Relaxed crystal structures

Hg2FeWO6 (P-1), relaxed in r2SCAN+U:
{"group": "P-1", "cell": {"a": 5.476, "b": 5.495, "c": 5.604, "alpha": 91.59, "beta": 118.4, "gamma": 119.08}, "sites": [["Hg", "2i", 0.4925, 0.7479, 0.2359], ["Fe", "1a", 0, 0, 0], ["W", "1g", 0, 0.5, 0.5], ["O", "2i", 0.0926, 0.7266, 0.2618], ["O", "2i", 0.1009, 0.8382, 0.7449], ["O", "2i", 0.466, 0.635, 0.7378]]}

Hg2FeWO6 (P1), relaxed in r2SCAN+U:
{"group": "P1", "cell": {"a": 5.266, "b": 5.267, "c": 12.74, "alpha": 97.05, "beta": 92.9, "gamma": 119.03}, "sites": [["Hg", "1a", 0, 0, 0], ["Hg", "1a", 0.0452, 0.11, 0.3618], ["Hg", "1a", 0.6903, 0.5323, 0.4561], ["Hg", "1a", 0.822, 0.6627, 0.819], ["Fe", "1a", 0.0784, 0.297, 0.6222], ["Fe", "1a", 0.3357, 0.7086, 0.2122], ["W", "1a", 0.4119, 0.9507, 0.626], ["W", "1a", 0.6692, 0.3528, 0.1838], ["O", "1a", 0.0126, 0.4503, 0.288], ["O", "1a", 0.11, 0.6073, 0.5341], ["O", "1a", 0.1785, 0.0558, 0.7034], ["O", "1a", 0.3138, 0.1914, 0.524], ["O", "1a", 0.3501, 0.3672, 0.1175], ["O", "1a", 0.4173, 0.6888, 0.7059], ["O", "1a", 0.4402, 0.0982, 0.2876], ["O", "1a", 0.6083, 0.0048, 0.1123], ["O", "1a", 0.6489, 0.6732, 0.2918], ["O", "1a", 0.7057, 0.9779, 0.5355], ["O", "1a", 0.761, 0.307, 0.7], ["O", "1a", 0.9647, 0.6197, 0.1191]]}

Hg2FeWO6 (P-1), relaxed in r2SCAN+U:
{"group": "P-1", "cell": {"a": 5.967, "b": 7.95, "c": 7.439, "alpha": 73.84, "beta": 82.2, "gamma": 83.1}, "sites": [["Hg", "2i", -0.0742, 0.3497, 0.0708], ["Hg", "2i", 0.4694, 0.1221, 0.2771], ["Fe", "2i", -0.038, 0.9109, 0.3524], ["W", "2i", 0.5125, 0.6468, 0.291], ["O", "2i", 0.144, 0.0986, 0.3897], ["O", "2i", 0.5524, 0.6716, 0.0478], ["O", "2i", 0.234, 0.7649, 0.3134], ["O", "2i", 0.75, 0.7507, 0.3242], ["O", "2i", 0.196, 0.9003, 0.823], ["O", "2i", 0.4618, 0.5898, 0.6206]]}

Hg2FeWO6 (P-1), relaxed in r2SCAN+U:
{"group": "P-1", "cell": {"a": 6.389, "b": 6.207, "c": 9.366, "alpha": 76.44, "beta": 69.19, "gamma": 96.77}, "sites": [["Hg", "2i", 0.5353, 0.263, 0.9608], ["Hg", "2i", 0.6133, 0.5543, 0.3494], ["Fe", "1a", 0, 0, 0], ["Fe", "1c", 0, 0.5, 0], ["W", "2i", 0.0459, 0.156, 0.3287], ["O", "2i", 0.2473, 0.2991, 0.9189], ["O", "2i", 0.7986, 0.2199, 0.0231], ["O", "2i", 0.9873, 0.9608, 0.2231], ["O", "2i", 0.9416, 0.3843, 0.2311], ["O", "2i", 0.3373, 0.3009, 0.2529], ["O", "2i", 0.869, 0.128, 0.5358]]}

Hg2FeWO6 (P-1), relaxed in r2SCAN+U:
{"group": "P-1", "cell": {"a": 5.365, "b": 9.198, "c": 6.563, "alpha": 114.29, "beta": 106.11, "gamma": 89.26}, "sites": [["Hg", "2i", 0.2455, 0.0889, 0.5501], ["Hg", "2i", 0.3621, 0.3583, 0.3875], ["Fe", "2i", 0.7552, 0.0829, 0.0216], ["W", "2i", 0.7545, 0.4001, -0.0134], ["O", "2i", 0.1355, 0.1103, 0.2279], ["O", "2i", 0.6191, 0.9704, 0.1704], ["O", "2i", 0.199, 0.8011, 0.2015], ["O", "2i", 0.7453, 0.3184, 0.1981], ["O", "2i", 0.1, 0.5139, 0.1922], ["O", "2i", 0.606, 0.6141, 0.1748]]}

Hg2FeWO6 (P-1), relaxed in r2SCAN+U:
{"group": "P-1", "cell": {"a": 8.336, "b": 6.003, "c": 9.691, "alpha": 71.62, "beta": 58.15, "gamma": 86.59}, "sites": [["Hg", "2i", 0.5633, 0.1664, 0.1211], ["Hg", "2i", 0.3682, 0.417, 0.6559], ["Fe", "1a", 0, 0, 0], ["Fe", "1c", 0, 0.5, 0], ["W", "2i", 0.0582, 0.0809, 0.3058], ["O", "2i", 0.176, 0.2796, 0.9143], ["O", "2i", 0.8092, 0.2167, 0.0951], ["O", "2i", -0.0087, 0.888, 0.2335], ["O", "2i", 0.0024, 0.3642, 0.2296], ["O", "2i", 0.3201, 0.1147, 0.14], ["O", "2i", 0.1577, 1.0262, 0.462]]}

Hg2FeWO6 (C2/m), relaxed in r2SCAN+U:
{"group": "C2/m", "cell": {"a": 17.575, "b": 6.598, "c": 6.48, "beta": 104.34}, "sites": [["Hg", "4g", 0, 0.2386, 0], ["Hg", "4i", 0.57, 0, 0.625], ["Fe", "4i", 0.1569, 0, 0.9323], ["W", "4i", 0.2559, 0, 0.5054], ["O", "8j", 0.094, 0.235, 0.8833], ["O", "4i", 0.2252, 0, 0.7555], ["O", "4i", 0.2068, 0, 0.2223], ["O", "8j", 0.3248, 0.2022, 0.5293]]}
